Relaxed structures from a DFT study of these cases:
- HfCl4 adsorbed on a full inhibitor layer of (dimethylamino)trimethylsilane (bound by SiMe3(NMe2) + H* → SiC3H9* + C2H7N; 2.8 per nm²) on Cu2O(100) with 5.6 bridging OH per nm² (a model of copper's native oxide)
- the reaction HfCl4 → HfCl3* + Cl* at a full inhibitor layer of (dimethylamino)trimethylsilane (bound by SiMe3(NMe2) + H* → SiC3H9* + C2H7N; 2.8 per nm²) on Cu2O(100) with 5.6 bridging OH per nm² (a model of copper's native oxide)
- the reaction O-H* + HfCl4 → O-HfCl3* + HCl at a full inhibitor layer of (dimethylamino)trimethylsilane (bound by SiMe3(NMe2) + H* → SiC3H9* + C2H7N; 2.8 per nm²) on Cu2O(100) with 5.6 bridging OH per nm² (a model of copper's native oxide)
- the reaction O-[C3H9Si]* + HfCl4 → O-HfCl3* + [C3H9Si]Cl at a full inhibitor layer of (dimethylamino)trimethylsilane (bound by SiMe3(NMe2) + H* → SiC3H9* + C2H7N; 2.8 per nm²) on Cu2O(100) with 5.6 bridging OH per nm² (a model of copper's native oxide)
- HfCl4 adsorbed on a full inhibitor layer of (dimethylamino)trimethylsilane (bound by SiMe3(NMe2) + H* → SiC3H9* + C2H7N; 2.8 per nm²), less one molecule per cell, on Cu2O(100) with 5.6 bridging OH per nm² (a model of copper's native oxide)
- the reaction HfCl4 → HfCl3* + Cl* at a full inhibitor layer of (dimethylamino)trimethylsilane (bound by SiMe3(NMe2) + H* → SiC3H9* + C2H7N; 2.8 per nm²), less one molecule per cell, on Cu2O(100) with 5.6 bridging OH per nm² (a model of copper's native oxide)
- the reaction O-H* + HfCl4 → O-HfCl3* + HCl at a full inhibitor layer of (dimethylamino)trimethylsilane (bound by SiMe3(NMe2) + H* → SiC3H9* + C2H7N; 2.8 per nm²), less one molecule per cell, on Cu2O(100) with 5.6 bridging OH per nm² (a model of copper's native oxide)
- the reaction O-[C3H9Si]* + HfCl4 → O-HfCl3* + [C3H9Si]Cl at a full inhibitor layer of (dimethylamino)trimethylsilane (bound by SiMe3(NMe2) + H* → SiC3H9* + C2H7N; 2.8 per nm²), less one molecule per cell, on Cu2O(100) with 5.6 bridging OH per nm² (a model of copper's native oxide)

They can include metastable forms and reference structures, such as a clean host or a free molecule. Learned potentials proposed many of the starting structures, and made any amorphous part.

A slab (C9Cl4Cu64H40HfO40Si3), relaxed in r2SCAN+rVV10 with the first 56 atoms held:
161
Lattice="11.9648 0 0 0 11.9648 0 0 0 27.5" pbc="T T F"
H 2.984 0.804 6.008
H 8.967 0.816 6.012
H 5.975 3.802 6.002
H 11.955 3.81 6.005
H 2.991 6.791 6.003
H 8.97 6.787 6
H 5.982 9.79 6.003
H 11.963 9.783 6.015
O 5.976 2.989 6.521
O 11.957 2.994 6.521
O 2.989 5.976 6.522
O 8.971 5.975 6.521
O 5.98 8.975 6.521
O 11.962 8.967 6.53
O 2.984 11.954 6.526
O 8.966 11.963 6.525
Cu 1.565 0.014 7.71
Cu 4.402 0.014 7.711
Cu 7.549 0.019 7.711
Cu 10.384 0.017 7.71
Cu 1.411 3.013 7.706
Cu 4.558 3.011 7.706
Cu 7.394 3.013 7.707
Cu 10.54 3.014 7.707
Cu 1.57 6.001 7.706
Cu 4.406 5.999 7.708
Cu 7.552 5.999 7.706
Cu 10.388 6.001 7.708
Cu 1.416 8.988 7.714
Cu 4.563 8.997 7.706
Cu 7.397 8.995 7.708
Cu 10.542 8.988 7.713
O 5.975 0.001 8.656
O 2.984 2.989 8.651
O 8.967 2.991 8.653
O 5.98 5.982 8.652
O 11.962 5.983 8.652
O 2.992 8.972 8.655
O 8.968 8.971 8.656
O 11.957 11.963 8.655
Cu 2.983 1.487 9.713
Cu 5.978 1.505 9.71
Cu 8.969 1.488 9.714
Cu 11.959 1.503 9.708
Cu 2.985 4.491 9.708
Cu 5.98 4.481 9.716
Cu 8.97 4.493 9.71
Cu 11.96 4.482 9.714
Cu 2.989 7.469 9.715
Cu 5.978 7.486 9.708
Cu 8.969 7.469 9.718
Cu 11.961 7.485 9.71
Cu 2.986 10.476 9.71
Cu 5.977 10.463 9.717
Cu 8.969 10.476 9.71
Cu 11.958 10.46 9.715
O 0.032 2.99 10.789
O 6.053 2.993 10.783
O 2.956 5.976 10.795
O 8.986 5.977 10.796
O 0 8.971 10.786
O 5.965 8.97 10.787
O 2.94 11.96 10.792
O 8.942 11.962 10.788
Cu 4.563 2.986 11.844
Cu 1.448 0.009 11.879
Cu 7.431 0.007 11.852
Cu 10.411 0.033 11.898
Cu 1.529 2.973 11.857
Cu 7.55 3.009 11.852
Cu 10.552 2.992 11.919
Cu 1.459 5.977 11.881
Cu 4.464 5.997 11.857
Cu 7.516 5.996 11.908
Cu 10.452 5.954 11.908
Cu 4.486 8.949 11.878
Cu 7.462 8.945 11.851
Cu 1.472 8.952 11.88
Cu 10.476 8.958 11.854
Cu 4.442 11.952 11.855
O 5.932 0.006 12.927
O 3.057 2.956 12.883
O 9.034 3.026 12.93
O 5.972 6.034 12.913
O 2.977 8.915 12.924
O 8.972 8.882 12.891
O 11.916 0.079 12.954
O 11.941 5.931 12.986
Cu 3.053 1.37 13.815
Cu 8.783 1.411 13.792
Cu 0.279 4.302 13.834
Cu 6.061 4.438 13.824
Cu 3.025 4.554 13.792
Cu 8.928 4.686 13.791
Cu 9.082 7.276 13.825
Cu 6.018 10.35 13.817
Cu 11.926 10.395 13.793
Cu 2.939 10.514 13.82
Cu 8.826 10.48 13.781
Cu 0.211 1.638 13.909
Cu 6.017 1.574 13.899
Cu 2.892 7.349 13.876
Cu 11.922 7.522 13.934
Cu 6.008 7.557 13.938
O 8.542 11.908 14.907
O 6.108 3.033 15.019
O 2.941 5.918 15.025
O 11.89 9.004 15.025
O 2.91 11.931 15.008
O 6.091 8.986 15.079
O 0.554 2.98 15.238
H 1.515 2.935 15.391
H 2.115 5.799 15.539
Cl 9.24 5.961 15.517
H 3.683 11.876 15.585
H 9.178 11.963 15.631
H 3.11 9.386 16.12
H 9.034 9.663 16.118
Cl 9.691 2.555 16.21
H 3.254 3.531 16.177
H 5.508 11.771 16.162
H 11.486 11.895 16.207
H 5.101 5.729 16.294
O 0.634 5.363 16.488
H 3.59 1.843 16.642
Si 5.649 3.328 16.594
Si 5.571 9.282 16.628
Si 11.5 9.43 16.582
H 1.138 11.343 16.613
H 6.819 5.494 16.699
H 3.612 7.782 16.669
C 3.851 2.885 16.835
C 3.766 8.855 16.818
C 0.08 11.195 16.84
C 5.803 5.152 16.903
H 0.506 6.208 16.94
C 9.673 9.292 16.926
C 5.862 11.099 16.954
H 6.938 11.277 17.017
Hf 11.536 3.802 17.069
H 9.387 8.257 17.113
H 7.124 1.481 17.368
H 7.187 7.562 17.41
H 1.361 7.943 17.426
C 6.72 2.395 17.8
C 0.398 8.298 17.799
H 3.439 9.102 17.833
H 9.431 9.864 17.828
H 3.549 3.113 17.86
C 6.549 8.307 17.886
H 5.415 11.418 17.9
H 11.873 11.501 17.876
H 5.59 5.37 17.954
H 7.563 3.01 18.119
H 11.72 7.454 18.074
Cl 0.826 2.425 18.458
H 7.191 8.962 18.476
H 5.885 7.778 18.572
H 6.144 2.122 18.688
Cl 10.323 4.985 18.709
H 0.603 8.828 18.732

A slab (C9Cu64H40O40Si3), relaxed in r2SCAN+rVV10 with the first 56 atoms held:
156
Lattice="11.9648 0 0 0 11.9648 0 0 0 25" pbc="T T F"
H 2.984 0.804 6.008
H 8.967 0.816 6.012
H 5.975 3.802 6.002
H 11.955 3.81 6.005
H 2.991 6.791 6.003
H 8.97 6.787 6
H 5.982 9.79 6.003
H 11.963 9.783 6.015
O 5.976 2.989 6.521
O 11.957 2.994 6.521
O 2.989 5.976 6.522
O 8.971 5.975 6.521
O 5.98 8.975 6.521
O 11.962 8.967 6.53
O 2.984 11.954 6.526
O 8.966 11.963 6.525
Cu 1.565 0.014 7.71
Cu 4.402 0.014 7.711
Cu 7.549 0.019 7.712
Cu 10.384 0.017 7.71
Cu 1.411 3.013 7.706
Cu 4.558 3.011 7.706
Cu 7.394 3.013 7.707
Cu 10.54 3.014 7.707
Cu 1.57 6.001 7.707
Cu 4.406 5.999 7.708
Cu 7.552 5.999 7.706
Cu 10.388 6.001 7.708
Cu 1.416 8.988 7.714
Cu 4.563 8.997 7.707
Cu 7.397 8.995 7.708
Cu 10.542 8.988 7.713
O 5.975 0.001 8.656
O 2.984 2.989 8.651
O 8.967 2.991 8.653
O 5.98 5.982 8.652
O 11.962 5.983 8.652
O 2.992 8.972 8.655
O 8.968 8.971 8.656
O 11.957 11.963 8.655
Cu 2.983 1.487 9.713
Cu 5.978 1.505 9.71
Cu 8.969 1.488 9.714
Cu 11.959 1.503 9.708
Cu 2.985 4.491 9.708
Cu 5.98 4.481 9.716
Cu 8.97 4.493 9.71
Cu 11.96 4.482 9.714
Cu 2.989 7.469 9.715
Cu 5.978 7.486 9.708
Cu 8.969 7.469 9.718
Cu 11.961 7.485 9.71
Cu 2.986 10.476 9.71
Cu 5.977 10.463 9.717
Cu 8.969 10.476 9.71
Cu 11.958 10.46 9.715
O 0.018 2.989 10.788
O 5.984 2.991 10.786
O 2.997 5.976 10.787
O 8.972 5.978 10.789
O 5.938 8.971 10.793
O 11.916 8.969 10.791
O 3.011 11.962 10.791
O 8.98 11.963 10.79
Cu 7.485 2.969 11.84
Cu 10.482 0.002 11.855
Cu 1.514 2.962 11.858
Cu 4.506 2.957 11.869
Cu 10.49 2.98 11.859
Cu 10.467 5.947 11.858
Cu 1.51 5.951 11.865
Cu 4.491 5.993 11.86
Cu 7.487 6.013 11.869
Cu 1.44 8.966 11.862
Cu 4.432 8.978 11.854
Cu 7.414 8.981 11.885
Cu 10.412 8.969 11.852
Cu 4.496 11.93 11.878
Cu 7.504 11.919 11.885
Cu 1.522 11.958 11.867
O 0.02 0.007 12.925
O 3.012 2.927 12.93
O 8.979 2.968 12.902
O 0.004 5.915 12.915
O 5.988 6.045 12.932
O 2.932 8.981 12.925
O 8.919 8.992 12.932
O 6 11.896 12.939
Cu 6.037 1.556 13.793
Cu 9.01 4.542 13.844
Cu 2.976 7.375 13.827
Cu 9.001 7.401 13.846
Cu 11.893 7.498 13.836
Cu 3.002 1.376 13.914
Cu 9.088 1.416 13.87
Cu 0.065 1.561 13.904
Cu 0.035 4.361 13.891
Cu 3.013 4.51 13.856
Cu 6.047 4.468 13.864
Cu 5.787 7.624 13.862
Cu 5.783 10.38 13.947
Cu 11.923 10.383 13.85
Cu 2.953 10.553 13.887
Cu 9.094 10.569 13.862
O 6.122 2.995 14.945
O 2.999 5.946 15.016
O 9.113 5.969 15.008
O 11.789 8.935 14.979
O 9.172 0.011 15.067
O 0.055 2.964 15.106
O 5.546 8.977 15.112
O 3.008 11.941 15.127
H 10.033 0.017 15.505
H 3.845 5.96 15.482
H 0.888 3.004 15.594
H 8.374 5.938 15.626
H 2.176 11.951 15.617
H 8.435 8.529 16.14
H 5.988 6.304 16.394
H 2.521 9.518 16.433
H 5.624 0.394 16.46
H 7.38 0.627 16.482
Si 6.179 2.785 16.586
H 2.307 7.769 16.552
Si 0.116 8.874 16.607
H 8.037 10.186 16.591
Si 6.02 8.788 16.687
H 8.539 3.513 16.76
C 7.843 9.137 16.835
C 6.436 0.975 16.908
H 3.743 2.724 16.886
H 11.655 6.463 16.893
C 1.944 8.731 16.926
H 11.896 11.337 16.879
H 4.325 4.376 17.119
C 5.628 7.014 17.148
H 10.169 7.369 17.137
H 4.544 6.893 17.241
H 10.344 10.543 17.205
C 4.549 3.326 17.318
C 7.614 3.75 17.294
H 7.462 4.83 17.254
C 11.242 7.377 17.329
C 11.425 10.463 17.345
H 4.457 10.629 17.281
H 8.212 8.951 17.848
C 5.068 9.915 17.836
H 6.443 0.762 17.981
H 2.156 8.781 17.998
H 6.065 6.73 18.109
H 7.766 3.491 18.346
H 4.528 3.186 18.402
H 11.399 7.331 18.41
H 11.626 10.522 18.418
H 4.402 9.339 18.479
H 5.747 10.483 18.473

A slab (C9Cl4Cu64H40HfO40Si3), relaxed in r2SCAN+rVV10 with the first 56 atoms held:
161
Lattice="11.9648 0 0 0 11.9648 0 0 0 27.5" pbc="T T F"
H 2.984 0.804 6.008
H 8.967 0.816 6.012
H 5.975 3.802 6.002
H 11.955 3.81 6.005
H 2.991 6.791 6.003
H 8.97 6.787 6
H 5.982 9.79 6.003
H 11.963 9.783 6.015
O 5.976 2.989 6.521
O 11.957 2.994 6.521
O 2.989 5.976 6.522
O 8.971 5.975 6.521
O 5.98 8.975 6.521
O 11.962 8.967 6.53
O 2.984 11.954 6.526
O 8.966 11.963 6.525
Cu 1.565 0.014 7.71
Cu 4.402 0.014 7.711
Cu 7.549 0.019 7.711
Cu 10.384 0.017 7.71
Cu 1.411 3.013 7.706
Cu 4.558 3.011 7.706
Cu 7.394 3.013 7.707
Cu 10.54 3.014 7.707
Cu 1.57 6.001 7.706
Cu 4.406 5.999 7.708
Cu 7.552 5.999 7.706
Cu 10.388 6.001 7.708
Cu 1.416 8.988 7.714
Cu 4.563 8.997 7.706
Cu 7.397 8.995 7.708
Cu 10.542 8.988 7.713
O 5.975 0.001 8.656
O 2.984 2.989 8.651
O 8.967 2.991 8.653
O 5.98 5.982 8.652
O 11.962 5.983 8.652
O 2.992 8.972 8.655
O 8.968 8.971 8.656
O 11.957 11.963 8.655
Cu 2.983 1.487 9.713
Cu 5.978 1.505 9.71
Cu 8.969 1.488 9.714
Cu 11.959 1.503 9.708
Cu 2.985 4.491 9.708
Cu 5.98 4.481 9.716
Cu 8.97 4.493 9.71
Cu 11.96 4.482 9.714
Cu 2.989 7.469 9.715
Cu 5.978 7.486 9.708
Cu 8.969 7.469 9.718
Cu 11.961 7.485 9.71
Cu 2.986 10.476 9.71
Cu 5.977 10.463 9.717
Cu 8.969 10.476 9.71
Cu 11.958 10.46 9.715
O 8.823 0 10.799
O 5.918 2.991 10.778
O 11.873 2.987 10.776
O 2.992 5.973 10.8
O 9.075 5.979 10.766
O 0.09 8.969 10.799
O 5.859 8.977 10.793
O 3.174 11.957 10.786
Cu 1.602 11.91 11.727
Cu 1.417 2.987 11.819
Cu 4.409 3.034 11.821
Cu 10.355 2.972 11.828
Cu 4.521 5.978 11.828
Cu 7.57 5.97 11.798
Cu 10.571 5.998 11.833
Cu 7.396 9.044 11.791
Cu 10.494 9.007 11.785
Cu 10.409 11.937 11.75
Cu 7.348 3.008 11.918
Cu 1.502 5.983 11.871
Cu 4.581 0.065 11.993
Cu 7.401 0.098 12.007
Cu 1.532 8.794 11.957
Cu 4.433 8.821 11.955
O 0.043 11.866 12.683
O 6.071 5.996 12.83
O 8.938 9.077 12.777
O 8.867 2.986 12.924
O 2.913 3.07 12.878
O 0.044 5.99 12.976
O 2.993 8.566 13.086
O 5.975 0.22 13.205
Cu 2.815 1.428 13.726
Cu 11.907 1.429 13.702
Cu 9.136 4.614 13.746
Cu 9.081 7.509 13.729
Cu 9.141 1.376 13.777
Cu 11.758 4.31 13.775
Cu 5.695 4.447 13.762
Cu 2.422 4.615 13.83
Cu 6.267 7.598 13.764
Cu 2.939 10.261 13.807
Cu 11.922 10.368 13.75
Cu 9.06 10.609 13.793
Cu 11.804 7.594 13.872
Cu 5.487 1.883 13.981
Cu 6.139 10.508 13.995
Cu 3.67 7.117 14.072
O 2.666 11.839 14.723
O 9.406 6.076 14.846
O 11.642 2.807 14.895
O 9.234 0.017 15.036
O 6.362 8.97 15.021
O 11.697 9.044 15.013
O 5.092 3.354 15.13
H 10.125 11.943 15.411
H 0.389 2.844 15.551
H 7.778 3.509 15.568
H 8.806 6.065 15.601
O 4.437 6.159 15.557
H 3.1 11.943 15.578
Cl 1.664 5.255 15.77
H 6.939 0.213 15.897
H 9.252 2.641 16.056
H 6.93 6.285 16.107
H 2.355 7.944 16.09
H 5.418 1.064 16.267
H 4.35 6.789 16.29
C 8.357 3.15 16.425
Hf 3.949 4.278 16.42
H 9.136 9.384 16.378
H 2.648 9.67 16.351
Si 6.772 8.747 16.613
Si 0.239 9.088 16.592
H 0.32 11.554 16.637
C 6.354 0.688 16.689
C 2.076 8.808 16.701
Cl 2.629 2.303 16.929
H 8.684 4.014 17.009
C 7.129 6.928 16.97
C 8.32 9.685 17.041
H 8.219 10.765 16.953
H 11.609 6.749 17.092
H 8.166 6.797 17.297
H 4.814 10.133 17.306
C 11.814 10.789 17.264
H 10.738 10.976 17.309
H 6.105 11.898 17.437
Si 7.319 2.052 17.489
C 11.357 7.718 17.531
H 10.272 7.817 17.521
H 2.375 8.592 17.73
C 5.356 9.276 17.71
H 6.495 6.558 17.782
H 4.635 8.471 17.859
H 8.619 9.446 18.067
Cl 5.824 3.382 18.256
H 0.247 10.915 18.275
Cl 3.739 5.645 18.45
H 11.689 7.704 18.572
H 9.031 0.777 18.669
H 5.73 9.549 18.701
C 8.247 1.472 18.985
H 8.727 2.301 19.508
H 7.596 0.95 19.688

A slab (C6Cl3Cu64H31HfO40Si2), relaxed in r2SCAN+rVV10 with the first 56 atoms held:
147
Lattice="11.9648 0 0 0 11.9648 0 0 0 27.5" pbc="T T F"
H 2.984 0.804 6.008
H 8.967 0.816 6.012
H 5.975 3.802 6.002
H 11.955 3.81 6.005
H 2.991 6.791 6.003
H 8.97 6.787 6
H 5.982 9.79 6.003
H 11.963 9.783 6.015
O 5.976 2.989 6.521
O 11.957 2.994 6.521
O 2.989 5.976 6.522
O 8.971 5.975 6.521
O 5.98 8.975 6.521
O 11.962 8.967 6.53
O 2.984 11.954 6.526
O 8.966 11.963 6.525
Cu 1.565 0.014 7.71
Cu 4.402 0.014 7.711
Cu 7.549 0.019 7.711
Cu 10.384 0.017 7.71
Cu 1.411 3.013 7.706
Cu 4.558 3.011 7.706
Cu 7.394 3.013 7.707
Cu 10.54 3.014 7.707
Cu 1.57 6.001 7.706
Cu 4.406 5.999 7.708
Cu 7.552 5.999 7.706
Cu 10.388 6.001 7.708
Cu 1.416 8.988 7.714
Cu 4.563 8.997 7.706
Cu 7.397 8.995 7.708
Cu 10.542 8.988 7.713
O 5.975 0.001 8.656
O 2.984 2.989 8.651
O 8.967 2.991 8.653
O 5.98 5.982 8.652
O 11.962 5.983 8.652
O 2.992 8.972 8.655
O 8.968 8.971 8.656
O 11.957 11.963 8.655
Cu 2.983 1.487 9.713
Cu 5.978 1.505 9.71
Cu 8.969 1.488 9.714
Cu 11.959 1.503 9.708
Cu 2.985 4.491 9.708
Cu 5.98 4.481 9.716
Cu 8.97 4.493 9.71
Cu 11.96 4.482 9.714
Cu 2.989 7.469 9.715
Cu 5.978 7.486 9.708
Cu 8.969 7.469 9.718
Cu 11.961 7.485 9.71
Cu 2.986 10.476 9.71
Cu 5.977 10.463 9.717
Cu 8.969 10.476 9.71
Cu 11.958 10.46 9.715
O 8.861 0 10.79
O 0.012 2.989 10.785
O 5.857 2.99 10.776
O 2.966 5.973 10.807
O 9.057 5.978 10.774
O 0.077 8.97 10.799
O 5.874 8.977 10.799
O 3.135 11.959 10.78
Cu 1.578 11.954 11.739
Cu 7.339 3.014 11.849
Cu 10.429 2.998 11.786
Cu 4.503 5.993 11.829
Cu 7.532 6.014 11.786
Cu 7.412 9.024 11.806
Cu 10.489 9.006 11.796
Cu 10.434 11.958 11.756
Cu 4.557 0.04 11.95
Cu 7.414 0.069 11.947
Cu 1.48 3.052 11.894
Cu 4.386 3.097 11.875
Cu 1.469 6.004 11.88
Cu 10.542 6.01 11.859
Cu 4.432 8.806 11.941
Cu 1.511 8.778 11.957
O 0.043 11.931 12.72
O 8.892 3.019 12.805
O 6.043 6.055 12.842
O 8.95 9.047 12.809
O 2.945 3.2 13.012
O 0.017 6.034 13.007
O 5.977 0.144 13.119
O 2.982 8.524 13.064
Cu 2.831 1.478 13.709
Cu 11.875 1.496 13.731
Cu 5.928 4.409 13.697
Cu 11.858 10.413 13.747
Cu 9.049 1.481 13.777
Cu 11.692 4.375 13.812
Cu 8.981 4.567 13.772
Cu 9.008 7.474 13.767
Cu 6.265 7.626 13.825
Cu 2.929 10.222 13.767
Cu 9.032 10.617 13.775
Cu 2.28 4.713 13.923
Cu 11.735 7.636 13.893
Cu 5.645 1.766 13.956
Cu 6.173 10.5 13.994
Cu 3.651 7.132 14.112
O 2.691 11.828 14.619
O 11.576 2.875 14.912
O 9.172 6.011 14.889
O 9.084 0.08 14.953
O 5.341 3.243 15.036
O 11.576 9.097 15.01
O 6.397 9.01 15.061
H 9.905 0.09 15.462
O 4.463 6.134 15.526
H 3.074 11.928 15.499
H 0.299 2.92 15.592
H 8.509 6.013 15.589
Cl 1.681 5.26 15.975
Hf 4.044 4.146 16.119
H 2.527 9.613 16.21
H 4.57 6.741 16.27
H 2.162 7.883 16.332
H 0.286 11.694 16.456
H 6.79 6.46 16.587
Si 0.104 9.23 16.59
H 8.956 9.958 16.576
Cl 2.745 2.194 16.738
C 1.922 8.87 16.738
Si 6.711 8.969 16.69
H 7.772 11.205 16.95
H 11.124 7.011 17.109
H 8.356 7.16 17.075
C 8.049 10.169 17.147
C 7.272 7.248 17.174
C 11.778 10.99 17.151
H 10.719 11.238 17.245
H 4.742 10.343 17.313
C 11.128 7.985 17.608
H 4.393 8.636 17.558
C 5.172 9.394 17.644
H 10.093 8.288 17.77
H 2.22 8.884 17.789
H 0.267 11.159 18.131
Cl 5.008 4.565 18.215
H 7.034 7.043 18.221
H 8.287 10.069 18.211
H 11.593 7.855 18.588
H 5.412 9.492 18.707
